Relaxed surfaces of Bi2O3 (P-421c)

Miller indices refer to the conventional cell with roughly a = 7.8 Å, c = 5.7 Å. A slab's termination, or an adsorbate's site, needn't be the most stable one. Unless it was free, the lattice is the bulk crystal's, which may come from another functional.

A (100) slab with H added as an adsorbate (Bi8HO12, net moment 0.1 μB), relaxed in r2SCAN with the first 13 atoms held:
21
Lattice="5.635 0 0 0 7.8526 0 0 0 22.9237" pbc="T T F"
O 0.594 2.58 6.118
Bi 4.33 3.313 6.336
O 3.455 1.638 7.206
Bi 1.517 1.949 7.968
O 5.038 4.139 8.159
O 2.243 3.897 8.369
Bi 1.253 5.743 8.485
O 2.962 6.193 9.665
Bi 4.06 4.272 10.036
O 2.647 1.631 10.158
O 0.171 5.558 10.266
Bi 4.393 0.346 10.388
O 5.491 2.267 10.758
Bi 1.557 1.983 11.946
O 0.479 0.009 12.215
O 3.387 0.039 12.242
Bi 1.487 5.837 12.185
O 5.273 5.448 13.212
Bi 4.581 7.286 13.868
O 2.539 6.346 14.335
H 2.616 5.557 14.881

A (100) slab with H added as an adsorbate (Bi8HO12), relaxed in HSE06+D4 with the first 13 atoms held:
21
Lattice="5.635 0 0 0 7.8526 0 0 0 22.9237" pbc="T T F"
O 0.594 2.58 6.118
Bi 4.33 3.313 6.336
O 3.455 1.638 7.206
Bi 1.517 1.949 7.968
O 5.038 4.139 8.159
O 2.243 3.897 8.369
Bi 1.253 5.743 8.485
O 2.962 6.193 9.665
Bi 4.06 4.272 10.036
O 2.647 1.631 10.158
O 0.171 5.558 10.266
Bi 4.393 0.346 10.388
O 5.491 2.267 10.758
Bi 1.545 2.031 11.928
Bi 1.534 5.792 12.134
O 3.53 0.06 12.247
O 0.693 7.831 12.21
O 5.35 5.412 13.163
Bi 4.694 7.242 13.831
O 2.692 6.259 14.267
H 2.799 5.462 14.793
